Relaxed surfaces of CsAlO2 (Fd-3m)

Miller indices refer to the conventional cell with roughly a = 8.1 Å. A slab's termination, or an adsorbate's site, needn't be the most stable one. Unless it was free, the lattice is the bulk crystal's, which may come from another functional.

A (111) slab with H added as an adsorbate (8 Al, 8 Cs, 1 H and 16 O atoms, net moment 1 μB), relaxed in r2SCAN with the first 19 atoms held:
33
Lattice="5.7461 0 0 0 9.9526 0 0 0 25.7634" pbc="T T F"
O 4.31 2.381 7.013
Cs 1.437 3.369 7.036
Cs 4.31 9.67 7.186
Al 4.31 2.512 8.736
Al 1.437 7.472 9.088
O 1.437 9.146 9.185
O 2.898 6.689 9.294
O 5.721 6.689 9.294
O 2.904 1.628 9.392
O 5.715 1.628 9.392
O 4.31 4.139 9.411
Al 1.437 0.829 9.872
Al 4.31 5.806 9.872
Cs 1.437 4.147 11.045
Cs 4.31 9.123 11.045
O 1.437 0.829 11.632
O 4.31 5.806 11.632
Cs 4.31 2.488 12.218
Cs 1.437 7.464 12.218
Al 1.458 0.822 13.395
Al 4.224 5.779 13.396
O 2.685 5.058 13.834
O 2.948 0.041 13.922
O 4.267 7.447 13.948
O 0.068 9.844 13.931
O 1.423 2.474 13.988
O 5.569 4.85 14.02
Al 4.34 9.103 14.444
Al 1.345 4.145 14.463
Cs 4.057 2.476 15.848
Cs 1.503 7.362 15.936
O 1.599 4.277 16.253
H 0.942 3.922 16.85

A (111) slab (8 Al, 8 Cs and 16 O atoms), relaxed in r2SCAN with the first 19 atoms held:
32
Lattice="5.7461 0 0 0 9.9526 0 0 0 25.7634" pbc="T T F"
O 4.31 2.381 7.013
Cs 1.437 3.369 7.036
Cs 4.31 9.67 7.186
Al 4.31 2.512 8.736
Al 1.437 7.472 9.088
O 1.437 9.146 9.185
O 2.898 6.689 9.294
O 5.721 6.689 9.294
O 2.904 1.628 9.392
O 5.715 1.628 9.392
O 4.31 4.139 9.411
Al 1.437 0.829 9.872
Al 4.31 5.806 9.872
Cs 1.437 4.147 11.045
Cs 4.31 9.123 11.045
O 1.437 0.829 11.632
O 4.31 5.806 11.632
Cs 4.31 2.488 12.218
Cs 1.437 7.464 12.218
Al 1.453 0.864 13.394
Al 4.279 5.745 13.392
O 1.524 2.506 13.878
O 5.676 4.867 13.906
O 2.745 5.081 13.851
O 2.845 9.855 13.938
O 4.385 7.418 14.05
O 0.016 9.948 13.971
Al 4.327 9.098 14.152
Al 1.412 4.124 14.55
Cs 1.398 6.938 16.082
Cs 4.28 3.257 16.258
O 1.44 4.274 16.269
